Relaxed point defects in SbK3Se3 (P213)

Each is one defect in a periodic cell, named by the atoms that it adds and removes. Nearby atoms may have rearranged, and its site needn't be the most stable one. Unless it was free, the lattice is the bulk crystal's, which may come from another functional.

One Se vacancy (K24Sb8Se23, charge +2), loosely relaxed in r2SCAN+rVV10:
55
Lattice="9.7107 9.7107 0 9.7107 0 -9.7107 0 9.7107 -9.7107" pbc="T T T"
K 10.417 10.327 -18.833
Sb 16.51 17.19 -17.336
Se 15.745 14.553 -16.979
Sb 13.141 13.002 -16.675
K 10.356 8.976 -15.266
K 18.78 15.137 -15.233
Se 7.181 8.289 -14.954
Se 12.135 15.879 -14.303
K 13.997 9.104 -13.937
K 13.886 18.758 -13.926
K 15.274 15.249 -13.803
Se 14.902 12.104 -13.147
K 11.572 12.876 -12.652
Sb 7.504 11.714 -12.469
Sb 17.35 11.824 -12.401
Se 8.37 14.129 -12.262
Se 8.378 4.576 -12.208
Se 11.101 9.474 -12.18
Sb 11.805 7 -11.915
Sb 11.807 16.62 -11.826
K 8.004 8.007 -11.401
Se 14.257 7.266 -11.155
Se 4.533 7.236 -11.063
K 13.921 10.4 -10.394
K 5.467 13.958 -10.414
K 4.144 10.38 -10.326
K 15.205 13.929 -10.32
Se 7.262 11.058 -9.998
Se 17.088 11.135 -9.906
Se 12.164 13.173 -9.411
Se 12.145 3.709 -9.231
K 8.972 4.279 -9.145
K 10.316 10.332 -9.134
K 8.987 13.8 -9.088
Se 9.232 16.974 -8.368
Se 9.393 7.33 -8.321
K 12.776 6.828 -8.11
K 3.24 6.415 -7.999
Sb 6.946 7.52 -7.568
Se 6.346 5.018 -7.279
Se 13.111 9.977 -7.264
Se 3.444 10.469 -7.05
Sb 12.435 12.447 -6.957
K 6.272 1.701 -6.543
K 6.796 11.265 -6.481
Se 9.983 12.144 -6.264
K 9.131 5.47 -5.49
K 10.388 9.006 -5.529
Se 7.273 8.218 -5.115
Se 2.394 6.314 -4.681
K 5.52 5.486 -4.18
Se 5.033 2.359 -3.412
K 1.722 3.178 -3.256
Se 11.085 9.369 -2.382
K 7.97 8.006 -1.767

One Se vacancy (K24Sb8Se23, charge -2), relaxed in r2SCAN+rVV10:
55
Lattice="9.7107 9.7107 0 9.7107 0 -9.7107 0 9.7107 -9.7107" pbc="T T T"
K 10.402 10.287 -18.894
Sb 16.77 17.316 -17.355
Se 15.983 14.883 -17.028
Sb 12.284 12.35 -16.651
K 10.386 9.166 -15.27
K 18.834 15.214 -15.2
Se 7.28 8.392 -14.896
Se 12.147 15.884 -14.382
K 13.97 9.075 -13.976
K 15.264 15.245 -13.886
K 13.913 18.751 -13.929
Se 14.856 12.096 -13.113
K 11.4 12.872 -12.758
Sb 17.323 11.821 -12.418
Se 8.323 4.583 -12.186
Sb 7.401 12.069 -12.198
Se 8.649 14.626 -12.17
Se 11.139 9.446 -12.129
Sb 11.718 16.547 -11.909
Sb 11.86 6.972 -11.839
K 7.965 8.227 -11.474
Se 4.556 7.223 -11.147
Se 14.318 7.252 -11.093
K 4.172 10.371 -10.416
K 13.903 10.388 -10.37
K 5.422 13.891 -10.291
K 15.203 13.973 -10.302
Se 17.052 11.126 -9.926
Se 7.267 10.911 -9.668
Se 12.098 3.416 -9.453
Se 12.191 13.152 -9.415
K 9.032 4.187 -9.089
K 10.327 10.341 -9.076
K 9.006 13.84 -9.054
Se 9.52 7.277 -8.377
Se 9.549 17.011 -8.274
K 12.882 6.427 -7.996
K 3.236 6.551 -8.035
Sb 7.042 7.661 -7.737
Se 6.348 5.097 -7.297
Se 3.362 9.865 -7.278
Se 13.149 9.916 -7.272
Sb 12.514 12.406 -6.918
K 6.281 11.473 -6.61
K 6.382 1.719 -6.395
Se 10.052 12.175 -6.194
K 10.389 9.006 -5.595
K 9.126 5.463 -5.534
Se 7.254 8.368 -5.262
Se 2.438 6.279 -4.592
K 5.625 5.491 -4.133
Se 4.863 2.385 -3.561
K 1.713 3.153 -3.124
Se 11.024 9.322 -2.463
K 8.003 7.998 -1.7

One Se vacancy (K24Sb8Se23, charge +1, atomic moments summing to 0.5 μB), loosely relaxed in r2SCAN+rVV10:
55
Lattice="9.7107 9.7107 0 9.7107 0 -9.7107 0 9.7107 -9.7107" pbc="T T T"
K 10.386 10.324 -18.844
Sb 16.703 17.339 -17.337
Se 15.944 14.908 -17.031
Sb 12.655 12.453 -16.658
K 10.398 9.017 -15.259
K 18.789 15.211 -15.226
Se 7.262 8.407 -14.892
Se 12.118 15.926 -14.282
K 13.978 9.078 -13.922
K 15.273 15.282 -13.884
K 13.915 18.769 -13.944
Se 14.871 12.114 -13.156
K 11.561 12.908 -12.694
Sb 7.537 11.774 -12.458
Sb 17.323 11.834 -12.418
Se 8.342 4.584 -12.21
Se 8.367 14.201 -12.229
Se 11.114 9.478 -12.14
Sb 11.822 7.006 -11.862
Sb 11.806 16.674 -11.823
K 8.001 8.012 -11.438
Se 14.272 7.249 -11.107
Se 4.549 7.251 -11.087
K 4.148 10.376 -10.39
K 13.905 10.39 -10.373
K 5.468 13.943 -10.326
K 15.19 13.951 -10.321
Se 7.276 11.083 -9.993
Se 17.058 11.136 -9.933
Se 12.164 13.186 -9.4
Se 12.125 3.475 -9.343
K 9.012 4.251 -9.144
K 10.312 10.348 -9.102
K 9.008 13.889 -9.048
Se 9.414 7.316 -8.333
Se 9.453 17.035 -8.336
K 3.171 6.522 -7.995
K 12.853 6.622 -8.022
Sb 6.967 7.524 -7.57
Se 6.324 5.035 -7.275
Se 13.097 9.961 -7.259
Se 3.399 9.949 -7.227
Sb 12.4 12.426 -6.955
K 6.283 1.688 -6.564
K 6.614 11.398 -6.556
Se 9.949 12.168 -6.242
K 10.372 9.017 -5.55
K 9.141 5.438 -5.516
Se 7.265 8.267 -5.131
Se 2.394 6.263 -4.599
K 5.531 5.51 -4.157
Se 5.076 2.389 -3.433
K 1.708 3.156 -3.182
Se 11.095 9.42 -2.419
K 8.006 7.999 -1.71

One Se vacancy (K24Sb8Se23, charge -1, atomic moments summing to 0.5 μB), relaxed in r2SCAN+rVV10:
55
Lattice="9.7107 9.7107 0 9.7107 0 -9.7107 0 9.7107 -9.7107" pbc="T T T"
K 10.398 10.31 -18.878
Sb 16.759 17.344 -17.341
Se 15.979 14.911 -17.042
Sb 12.296 12.362 -16.654
K 10.404 9.136 -15.277
K 18.822 15.213 -15.199
Se 7.286 8.392 -14.873
Se 12.133 15.909 -14.334
K 13.968 9.084 -13.966
K 15.264 15.238 -13.903
K 13.928 18.767 -13.937
Se 14.863 12.098 -13.118
K 11.483 12.891 -12.766
Sb 17.323 11.824 -12.412
Sb 7.477 11.937 -12.331
Se 8.323 4.585 -12.183
Se 8.488 14.441 -12.176
Se 11.135 9.468 -12.127
Sb 11.77 16.61 -11.867
Sb 11.842 6.992 -11.834
K 7.988 8.112 -11.447
Se 4.558 7.233 -11.136
Se 14.302 7.251 -11.097
K 4.161 10.375 -10.39
K 13.905 10.382 -10.37
K 5.452 13.895 -10.32
K 15.201 13.963 -10.307
Se 17.049 11.126 -9.925
Se 7.282 11.027 -9.827
Se 12.12 3.421 -9.457
Se 12.182 13.162 -9.417
K 9.051 4.183 -9.093
K 10.318 10.343 -9.082
K 9.023 13.878 -9.031
Se 9.477 7.286 -8.344
Se 9.528 17.031 -8.287
K 12.877 6.429 -7.992
K 3.201 6.562 -8.012
Sb 7.006 7.605 -7.66
Se 6.339 5.088 -7.287
Se 3.38 9.877 -7.273
Se 13.129 9.941 -7.264
Sb 12.47 12.426 -6.937
K 6.285 11.481 -6.625
K 6.357 1.694 -6.485
Se 10.013 12.175 -6.216
K 10.388 9.019 -5.579
K 9.137 5.429 -5.516
Se 7.268 8.331 -5.203
Se 2.418 6.277 -4.581
K 5.582 5.519 -4.146
Se 4.967 2.396 -3.509
K 1.719 3.162 -3.129
Se 11.07 9.366 -2.451
K 8.022 7.976 -1.697

One Sb vacancy (K24Sb7Se24, charge -3), relaxed in r2SCAN+rVV10:
55
Lattice="9.7107 9.7107 0 9.7107 0 -9.7107 0 9.7107 -9.7107" pbc="T T T"
K 10.719 10.696 -18.431
Sb 16.684 17.311 -17.266
Se 15.984 14.834 -17.033
Se 9.486 12.134 -15.702
K 10.485 9.108 -15.241
K 18.825 15.194 -15.167
Se 7.277 8.244 -14.791
Se 12.104 15.989 -14.312
K 13.899 9.004 -13.929
K 15.244 15.243 -13.891
K 13.97 18.82 -13.936
K 11.412 12.754 -13.192
Se 14.82 12.108 -13.141
Sb 7.782 11.882 -12.616
Sb 17.304 11.868 -12.468
Se 8.256 4.626 -12.153
Se 8.393 14.373 -12.168
Se 11.161 9.376 -12.065
Sb 11.861 16.663 -11.829
Sb 11.872 6.811 -11.639
K 8.078 8.06 -11.351
Se 4.622 7.259 -11.177
Se 14.362 7.249 -11.032
K 13.887 10.366 -10.405
K 5.486 13.891 -10.415
K 4.183 10.469 -10.314
K 15.206 13.967 -10.301
Se 7.355 11.147 -10.058
Se 12.144 3.714 -9.953
Se 17.091 11.118 -10.015
Se 12.165 13.127 -9.472
K 10.311 10.305 -9.11
K 9.015 13.879 -9.056
K 9.12 4.169 -8.952
Se 9.374 7.346 -8.276
Se 9.425 17.083 -8.304
K 12.738 6.212 -8.011
K 3.053 6.496 -8.008
Sb 6.797 7.786 -7.538
Se 6.096 5.298 -7.31
Se 3.763 9.448 -7.285
Se 13.13 9.974 -7.253
Sb 12.439 12.446 -6.995
K 6.517 1.702 -6.653
K 6.242 11.414 -6.669
Se 9.97 12.166 -6.289
K 9.008 5.483 -5.534
K 10.374 9.012 -5.544
Se 7.261 8.388 -5.048
Se 2.385 6.109 -4.415
K 5.559 5.565 -4.141
Se 5.296 2.386 -3.607
K 1.713 3.059 -3.208
Se 11.129 9.411 -2.331
K 8.062 8.055 -1.657

One Sb vacancy (K24Sb7Se24, charge -2, atomic moments summing to 0.6 μB), relaxed in r2SCAN+rVV10:
55
Lattice="9.7107 9.7107 0 9.7107 0 -9.7107 0 9.7107 -9.7107" pbc="T T T"
K 10.628 10.596 -18.544
Sb 16.697 17.306 -17.277
Se 15.993 14.833 -17.032
Se 9.627 12.113 -15.771
K 10.471 9.056 -15.24
K 18.825 15.186 -15.168
Se 7.278 8.256 -14.805
Se 12.103 15.994 -14.313
K 13.902 9.036 -13.936
K 15.245 15.242 -13.889
K 13.966 18.818 -13.944
Se 14.817 12.108 -13.132
K 11.423 12.791 -13.129
Sb 7.723 11.894 -12.567
Sb 17.298 11.856 -12.452
Se 8.271 4.61 -12.152
Se 8.38 14.367 -12.165
Se 11.141 9.346 -12.06
Sb 11.852 16.679 -11.834
Sb 11.882 6.837 -11.693
K 8.04 8.028 -11.394
Se 4.61 7.262 -11.163
Se 14.358 7.25 -11.053
K 13.894 10.366 -10.392
K 4.183 10.463 -10.369
K 5.472 13.896 -10.384
K 15.196 13.963 -10.306
Se 7.357 11.127 -10.08
Se 17.078 11.113 -9.998
Se 12.114 3.697 -9.841
Se 12.166 13.127 -9.471
K 10.32 10.318 -9.103
K 9.031 13.887 -9.053
K 9.067 4.177 -8.965
Se 9.308 7.37 -8.292
Se 9.441 17.072 -8.308
K 12.782 6.288 -7.997
K 3.068 6.509 -8.025
Sb 6.804 7.736 -7.51
Se 6.115 5.256 -7.29
Se 3.762 9.536 -7.316
Se 13.134 9.962 -7.255
Sb 12.438 12.433 -6.998
K 6.558 1.676 -6.629
K 6.315 11.442 -6.621
Se 9.972 12.165 -6.282
K 9.039 5.472 -5.532
K 10.373 9.028 -5.531
Se 7.26 8.378 -5.047
Se 2.407 6.13 -4.458
K 5.571 5.574 -4.129
Se 5.256 2.405 -3.589
K 1.695 3.085 -3.175
Se 11.126 9.428 -2.344
K 8.064 8.056 -1.651

One interstitial Se atom (K24Sb8Se25, charge -2), relaxed in r2SCAN+rVV10:
57
Lattice="9.7107 9.7107 0 9.7107 0 -9.7107 0 9.7107 -9.7107" pbc="T T T"
K 10.322 10.324 -18.819
Se 15.838 14.425 -16.959
Sb 12.489 12.542 -16.756
Sb 17.156 16.878 -16.826
Se 10.002 12.187 -16.023
K 10.391 9.037 -15.343
K 18.964 15.008 -15.113
Se 7.302 8.66 -14.4
Se 12.11 15.981 -14.313
K 13.94 9.143 -13.963
K 13.921 18.827 -13.964
K 15.278 15.368 -13.899
Se 14.758 12.218 -13.195
K 11.354 12.909 -12.916
Sb 7.517 11.777 -12.609
Sb 17.277 12.01 -12.63
Se 8.315 4.731 -12.163
Se 11.105 9.539 -12.215
Se 8.287 14.291 -12.207
Sb 11.638 7.01 -12.024
Sb 11.74 16.708 -11.826
K 8 8.005 -11.365
Se 14.021 7.211 -11.186
Se 4.488 7.265 -11.081
K 4.154 10.418 -10.445
K 13.871 10.418 -10.428
K 5.498 13.973 -10.35
K 15.159 13.963 -10.355
Se 17.077 11.203 -10.236
Se 7.298 11.054 -10.13
Se 12.15 3.478 -9.528
Se 12.112 13.187 -9.482
K 10.316 10.339 -9.159
K 9.038 4.18 -9.056
K 8.959 13.868 -9.06
Se 15.763 8.474 -8.634
Se 9.852 16.938 -8.489
Se 9.457 7.309 -8.309
K 3.222 6.551 -8.016
K 13.114 6.582 -7.986
Sb 6.991 7.576 -7.598
Se 6.269 5.114 -7.319
Se 3.502 10.072 -7.288
Se 13.077 10.148 -7.249
Sb 12.314 12.549 -6.98
K 6.553 1.482 -6.691
K 6.563 11.34 -6.585
Se 9.868 12.085 -6.289
K 10.398 8.996 -5.559
K 9.094 5.463 -5.482
Se 7.257 8.299 -5.136
Se 2.437 6.298 -4.745
K 5.537 5.56 -4.177
Se 5.032 2.455 -3.513
K 1.727 3.148 -3.15
Se 11.08 9.478 -2.442
K 8.012 7.961 -1.501

One interstitial Se atom (K24Sb8Se25, charge -1, atomic moments summing to 0.6 μB), loosely relaxed in r2SCAN+rVV10:
57
Lattice="9.7107 9.7107 0 9.7107 0 -9.7107 0 9.7107 -9.7107" pbc="T T T"
K 10.304 10.327 -18.823
Se 15.922 14.522 -16.915
Sb 17.102 16.904 -16.922
Sb 12.465 12.497 -16.739
Se 9.993 12.174 -16.014
K 10.443 9.044 -15.331
K 18.936 15.055 -15.086
Se 7.352 8.427 -14.563
Se 12.117 15.984 -14.319
K 13.944 9.125 -13.964
K 13.942 18.81 -13.989
K 15.256 15.328 -13.856
Se 14.773 12.201 -13.225
K 11.385 12.894 -12.912
Sb 17.292 12.008 -12.637
Sb 7.551 11.825 -12.517
Se 8.307 4.731 -12.151
Se 11.069 9.507 -12.205
Se 8.3 14.291 -12.181
Sb 11.639 6.982 -12.025
Sb 11.788 16.702 -11.848
K 8.021 8.02 -11.369
Se 14.025 7.215 -11.203
Se 4.53 7.279 -11.103
K 13.833 10.45 -10.457
K 4.146 10.419 -10.439
K 15.164 13.961 -10.352
K 5.49 13.998 -10.334
Se 17.064 11.2 -10.245
Se 7.281 11.089 -10.058
Se 12.166 3.478 -9.499
Se 12.108 13.212 -9.479
K 9.041 4.181 -9.058
K 10.317 10.339 -9.139
K 8.982 13.839 -9.045
Se 15.717 8.513 -8.673
Se 9.766 16.919 -8.39
Se 9.463 7.307 -8.307
K 3.236 6.545 -8.023
K 13.026 6.612 -8.021
Sb 6.994 7.57 -7.604
Se 6.279 5.106 -7.321
Se 3.481 10.036 -7.295
Se 13.078 10.179 -7.246
Sb 12.317 12.583 -6.972
K 6.543 1.53 -6.68
K 6.559 11.333 -6.564
Se 9.87 12.125 -6.282
K 10.388 9.025 -5.556
K 9.1 5.461 -5.482
Se 7.259 8.284 -5.137
Se 2.434 6.286 -4.751
K 5.527 5.542 -4.192
Se 5.084 2.423 -3.5
K 1.72 3.151 -3.156
Se 11.091 9.46 -2.43
K 7.982 8.007 -1.582

One interstitial K atom (K25Sb8Se24, charge +1), relaxed in r2SCAN+rVV10:
57
Lattice="9.7107 9.7107 0 9.7107 0 -9.7107 0 9.7107 -9.7107" pbc="T T T"
K 10.346 10.293 -18.825
Se 15.897 15.084 -17.037
Sb 16.766 17.54 -16.884
Sb 12.375 12.448 -16.659
Se 9.921 12.127 -15.926
K 10.461 9.047 -15.219
K 18.762 15.089 -15.129
Se 7.427 8.267 -14.443
Se 12.061 15.942 -14.223
K 14.044 18.756 -13.961
K 13.879 9.036 -13.918
K 15.203 15.222 -13.838
Se 14.739 12.102 -13.184
K 11.352 12.862 -12.833
Sb 17.202 11.85 -12.511
Sb 7.617 11.872 -12.384
Se 8.258 4.537 -12.106
Se 11.003 9.442 -12.107
Se 8.278 14.373 -12.079
Sb 11.521 6.932 -11.938
Sb 11.854 16.755 -11.793
K 7.96 7.993 -11.256
Se 13.938 7.103 -11.113
Se 4.589 7.179 -11.051
K 13.794 10.32 -10.427
K 4.245 10.323 -10.328
K 5.286 13.747 -10.279
K 15.14 13.842 -10.301
Se 16.985 10.878 -10.111
Se 7.328 11.148 -9.922
Se 12.047 3.409 -9.414
Se 12.134 13.115 -9.419
K 10.326 10.27 -9.056
K 8.933 4.053 -8.996
K 9.066 13.834 -8.914
Se 9.428 7.201 -8.321
Se 9.434 17.063 -8.123
K 3.111 6.517 -7.982
K 12.741 6.501 -7.984
Sb 6.946 7.501 -7.708
Se 6.189 5.075 -7.292
Se 13.212 9.961 -7.256
Se 3.445 10.007 -7.22
Sb 12.444 12.411 -6.956
K 6.542 1.75 -6.524
K 6.503 11.406 -6.543
Se 9.991 12.09 -6.206
K 10.48 8.973 -5.636
K 9.03 5.43 -5.46
Se 7.186 8.311 -5.284
Se 2.326 6.224 -4.647
K 5.448 5.511 -4.173
Se 5.17 2.366 -3.431
K 1.701 3.156 -3.144
K 8.508 8.583 -2.513
Se 11.408 9.575 -2.471
K 7.042 6.879 -0.466

One interstitial Sb atom (K24Sb9Se24, charge +3), loosely relaxed in r2SCAN+rVV10:
57
Lattice="9.7107 9.7107 0 9.7107 0 -9.7107 0 9.7107 -9.7107" pbc="T T T"
K 10.246 10.424 -18.887
Se 15.977 14.853 -16.946
Sb 16.941 17.179 -16.863
Sb 12.466 12.434 -16.715
Se 9.993 12.189 -16.029
K 10.449 9.039 -15.342
K 18.929 14.843 -15.115
Se 7.449 8.224 -14.498
Se 12.153 15.993 -14.3
K 13.841 9.012 -14.047
K 13.977 18.835 -14.044
K 15.276 15.214 -13.813
Se 14.815 12.062 -13.351
K 11.293 12.989 -13.043
Sb 17.088 11.45 -12.423
Sb 7.599 11.848 -12.365
Se 8.39 4.03 -12.19
Se 10.774 9.455 -12.224
Se 8.312 14.313 -12.14
Sb 11.436 7.006 -11.91
Sb 11.899 16.705 -11.833
Se 4.638 7.349 -11.172
K 7.857 8.137 -11.188
Se 13.916 7.387 -11.065
K 13.328 10.747 -10.924
K 4.175 10.448 -10.42
K 15.245 14.092 -10.405
K 5.461 14.057 -10.339
Se 7.28 11.227 -9.89
Se 16.649 11.227 -9.69
Se 12.206 13.375 -9.564
Se 12.173 3.469 -9.451
Sb 15.466 8.875 -9.252
K 10.306 10.358 -9.104
K 9.066 4.262 -9.004
K 9.062 13.891 -9.01
Se 9.42 7.358 -8.273
Se 9.461 17.043 -8.308
K 3.205 6.728 -8.078
K 12.67 6.355 -7.919
Se 13.527 9.765 -7.719
Sb 6.951 7.633 -7.56
Se 6.211 5.174 -7.293
Se 3.389 9.969 -7.338
Sb 12.947 12.535 -7.303
K 6.403 11.31 -6.687
K 6.787 1.847 -6.275
Se 10.71 12.04 -6.276
K 9.077 5.485 -5.471
K 10.381 8.943 -5.505
Se 7.237 8.362 -5.096
Se 2.35 6.233 -4.555
K 5.516 5.558 -4.141
Se 5.159 2.413 -3.441
K 1.91 3.069 -3.073
Se 11.158 9.448 -2.42
K 8.313 7.796 -1.916

One interstitial Sb atom (K24Sb9Se24, charge +2, atomic moments summing to 0.5 μB), loosely relaxed in r2SCAN+rVV10:
57
Lattice="9.7107 9.7107 0 9.7107 0 -9.7107 0 9.7107 -9.7107" pbc="T T T"
K 10.318 10.365 -18.856
Se 15.951 14.93 -16.984
Sb 17.028 17.215 -16.974
Sb 12.468 12.452 -16.727
Se 10.005 12.165 -16.005
K 10.507 9.055 -15.317
K 18.86 14.991 -15.054
Se 7.447 8.285 -14.593
Se 12.168 15.958 -14.31
K 13.901 9.034 -14.02
K 13.984 18.81 -14.042
K 15.286 15.233 -13.823
Se 14.826 12.083 -13.281
K 11.316 12.945 -12.969
Sb 17.189 11.583 -12.492
Sb 7.574 11.834 -12.423
Se 10.869 9.451 -12.196
Se 8.308 14.289 -12.165
Se 8.338 4.225 -12.127
Sb 11.5 6.987 -11.944
Sb 11.925 16.712 -11.858
Se 13.995 7.273 -11.173
K 7.912 8.052 -11.248
Se 4.65 7.297 -11.136
K 13.394 10.747 -10.703
K 4.177 10.424 -10.438
K 5.468 14.004 -10.365
K 15.163 13.989 -10.333
Se 7.276 11.149 -9.964
Se 16.816 11.133 -9.809
Se 12.172 3.485 -9.465
Sb 15.565 8.769 -9.38
Se 12.091 13.375 -9.425
K 10.294 10.36 -9.085
K 9.06 4.204 -8.979
K 8.968 13.868 -9.008
Se 9.459 7.322 -8.322
Se 9.614 16.957 -8.25
K 12.727 6.489 -7.951
K 3.261 6.64 -8.011
Sb 7.007 7.585 -7.568
Se 13.326 10.062 -7.456
Se 6.259 5.133 -7.311
Se 3.472 10.003 -7.321
Sb 12.479 12.548 -7.028
K 6.549 11.347 -6.661
K 6.636 1.824 -6.397
Se 10.074 12.092 -6.256
K 10.477 8.994 -5.586
K 9.104 5.478 -5.486
Se 7.289 8.338 -5.122
Se 2.363 6.224 -4.604
K 5.53 5.541 -4.194
Se 5.129 2.413 -3.47
K 1.815 3.083 -3.147
Se 11.188 9.46 -2.448
K 8.384 7.798 -1.945

Se in place of one K atom (K23Sb8Se25, charge +1), relaxed in r2SCAN+rVV10:
56
Lattice="9.7107 9.7107 0 9.7107 0 -9.7107 0 9.7107 -9.7107" pbc="T T T"
Se 9.072 10.273 -18.175
Sb 16.546 17.411 -17.21
Se 16.039 14.912 -17.043
Sb 12.398 12.427 -16.734
Se 9.839 11.994 -16.22
K 10.487 8.992 -15.237
K 18.85 15.232 -15.227
Se 7.304 8.315 -14.781
Se 12.136 15.879 -14.307
K 14.03 9.068 -13.925
K 15.271 15.221 -13.881
K 13.925 18.787 -13.899
Se 15.066 12.022 -13.07
K 11.446 12.856 -12.838
Sb 17.566 11.866 -12.606
Sb 7.558 11.773 -12.418
Se 8.447 4.594 -12.208
Se 8.372 14.222 -12.209
Se 11.141 9.453 -12.124
Sb 11.841 6.975 -11.859
Sb 11.814 16.663 -11.852
K 7.997 8.065 -11.396
Se 4.57 7.258 -11.127
Se 14.299 7.26 -11.119
K 13.823 10.357 -10.355
K 15.241 13.978 -10.364
K 3.937 10.375 -10.325
K 5.514 13.967 -10.338
Se 17.059 11.026 -10.072
Se 7.248 11.12 -9.951
Se 12.243 3.539 -9.414
Se 12.197 13.203 -9.424
K 9.118 4.161 -9.126
K 10.308 10.341 -9.087
K 9.057 13.914 -9.07
Se 9.316 17.39 -8.492
Se 9.478 7.276 -8.366
K 3.272 6.627 -8.051
K 12.859 6.564 -8.009
Sb 7.019 7.545 -7.65
Se 6.303 5.081 -7.341
Se 3.518 10.035 -7.174
Se 13.175 10.008 -7.235
Sb 12.467 12.477 -6.961
K 6.605 11.364 -6.621
K 6.461 1.727 -6.427
Se 9.997 12.19 -6.259
K 10.441 9.002 -5.56
K 9.122 5.413 -5.541
Se 7.305 8.279 -5.197
Se 2.451 6.267 -4.62
K 5.572 5.509 -4.2
Se 5.103 2.398 -3.404
K 1.827 3.146 -3.154
Se 11.038 9.375 -2.402
K 8.022 7.95 -1.907

Se in place of one K atom (K23Sb8Se25, charge +3), loosely relaxed in r2SCAN+rVV10:
56
Lattice="9.7107 9.7107 0 9.7107 0 -9.7107 0 9.7107 -9.7107" pbc="T T T"
Se 10.116 9.853 -18.985
Se 16.139 15.195 -17.205
Sb 16.344 17.722 -17.231
Sb 12.365 12.044 -16.845
Se 9.998 12.164 -15.969
K 18.778 15.301 -15.182
K 10.196 9.058 -15.128
Se 7.109 8.42 -14.792
K 13.843 9.171 -14.147
K 15.176 15.251 -13.907
Se 11.914 16.163 -13.882
K 13.847 18.859 -13.806
Se 15.035 12.051 -13.167
K 11.407 12.806 -12.865
Sb 17.519 11.852 -12.588
Sb 7.563 11.823 -12.382
Se 8.386 4.588 -12.179
Se 8.35 14.263 -12.191
Se 11.148 9.512 -12.115
Sb 11.813 7.04 -11.922
Sb 11.925 16.444 -11.372
K 8.089 8.046 -11.337
Se 14.258 7.257 -11.187
Se 4.645 7.217 -10.98
K 4.28 10.406 -10.413
K 13.968 10.358 -10.388
K 5.507 13.987 -10.356
K 15.349 13.868 -10.334
Se 17.301 10.904 -10.108
Se 7.343 11.167 -9.895
Se 12.29 13.134 -9.466
Se 12.225 3.355 -9.434
K 10.388 10.344 -9.069
K 9.182 13.938 -9.1
K 9.132 4.088 -9.043
Se 9.182 17.424 -8.555
Se 9.535 7.285 -8.292
K 12.784 6.543 -8.185
K 3.406 6.283 -7.845
Se 2.648 9.503 -7.834
Sb 7.055 7.518 -7.68
Se 6.398 5.052 -7.318
Se 13.185 9.943 -7.197
Sb 12.554 12.437 -6.987
K 6.78 11.507 -6.57
K 6.546 1.87 -6.404
Se 10.099 12.281 -6.223
K 9.108 5.493 -5.475
K 10.321 9.115 -5.523
Se 7.18 8.383 -5.259
Se 2.38 6.356 -4.685
K 5.518 5.537 -4.233
Se 5.094 2.431 -3.391
K 1.803 3.365 -3.155
K 7.749 7.845 -1.985
Se 10.857 9.301 -1.796

Se in place of one K atom (K23Sb8Se25, charge -1), relaxed in r2SCAN+rVV10:
56
Lattice="9.7107 9.7107 0 9.7107 0 -9.7107 0 9.7107 -9.7107" pbc="T T T"
K 10.343 10.412 -18.775
Se 15.942 15.244 -17.299
Sb 16.865 17.682 -17.305
Sb 12.407 12.488 -16.538
Se 9.891 12.109 -15.903
K 10.49 9.02 -15.24
Se 15.471 13.948 -15.134
K 18.491 15.181 -15.08
Se 7.385 8.502 -14.827
Se 12.032 15.98 -14.141
K 13.964 9.113 -13.894
K 14.063 18.533 -13.921
Se 14.854 12.203 -13.165
K 11.427 12.932 -12.853
Sb 7.584 11.811 -12.453
Sb 17.36 11.921 -12.497
Se 11.114 9.454 -12.088
Se 8.285 14.276 -12.141
Se 8.512 4.569 -12
Sb 11.805 6.981 -11.811
Sb 11.746 16.785 -11.728
K 7.933 7.937 -11.464
Se 14.268 7.255 -11.102
Se 4.456 7.405 -10.906
K 15.192 14.125 -10.564
K 13.88 10.404 -10.35
K 4.116 10.507 -10.352
K 5.44 13.926 -10.371
Se 17.01 11.081 -10.082
Se 7.302 11.096 -9.989
Se 12.199 13.164 -9.442
Se 12.18 3.543 -9.297
K 10.324 10.327 -9.078
K 9.047 13.939 -8.998
K 9.005 4.115 -8.912
Se 9.421 7.29 -8.298
Se 9.556 17.082 -8.31
K 3.115 6.566 -7.947
K 12.83 6.573 -7.866
Sb 6.965 7.558 -7.572
Se 6.191 5.115 -7.344
Se 13.16 9.979 -7.214
Se 3.491 10.051 -7.192
Sb 12.457 12.453 -6.974
K 6.671 11.171 -6.641
K 6.516 1.774 -6.547
Se 9.999 12.205 -6.259
K 10.4 9.042 -5.489
K 9.076 5.445 -5.448
Se 7.257 8.227 -5.089
Se 2.333 6.233 -4.559
K 5.485 5.506 -4.178
Se 5.114 2.34 -3.467
K 1.738 3.154 -3.173
Se 11.089 9.552 -2.394
K 8.038 8.014 -1.691

Se in place of one K atom (K23Sb8Se25, charge -3), loosely relaxed in r2SCAN+rVV10:
56
Lattice="9.7107 9.7107 0 9.7107 0 -9.7107 0 9.7107 -9.7107" pbc="T T T"
K 10.323 10.422 -18.819
Sb 16.701 17.351 -17.384
Se 15.982 14.907 -16.944
Sb 12.463 12.479 -16.705
Se 9.993 12.269 -16
K 10.379 9.113 -15.23
K 18.795 15.283 -15.169
Se 7.24 8.456 -14.982
Se 12.103 16.015 -14.334
K 14.015 9.075 -13.9
K 13.967 18.754 -13.835
K 15.412 15.402 -13.649
Se 14.833 12.157 -13.195
K 11.508 12.953 -12.91
Sb 17.279 11.505 -12.524
Se 8.521 4.153 -12.41
Sb 7.593 11.72 -12.25
Se 11.219 9.608 -12.182
Se 8.368 14.18 -12.159
Sb 11.387 16.789 -11.962
Sb 11.634 7.102 -11.814
Se 4.041 7.082 -11.037
Se 14.103 7.232 -11.014
Se 7.38 7.268 -10.856
K 4.326 10.211 -10.368
K 13.903 10.419 -10.392
K 15.375 14.058 -10.427
K 5.493 14.014 -10.307
Se 17.004 11.107 -9.938
Se 7.253 11.355 -9.738
Se 12.218 3.437 -9.466
Se 12.218 13.169 -9.483
K 9.068 4.424 -9.27
K 10.237 10.233 -9.177
K 9.085 13.965 -9.007
Sb 7.25 7.569 -8.359
Se 9.501 17.073 -8.294
Se 9.809 7.29 -8.034
K 3.206 6.534 -7.899
K 12.914 6.543 -7.905
Se 6.322 5.231 -7.42
Se 3.42 10.001 -7.232
Se 13.189 10.007 -7.213
Sb 12.474 12.465 -7.029
K 6.559 1.869 -6.602
K 6.623 11.082 -6.469
Se 10.023 12.249 -6.31
K 8.993 5.622 -5.424
K 10.298 9.132 -5.434
Se 7.295 8.355 -4.737
Se 2.378 6.314 -4.553
K 5.589 5.625 -4.202
Se 5.176 2.395 -3.403
K 1.874 3.161 -3.236
Se 11.147 9.663 -2.404
K 7.937 7.994 -1.618
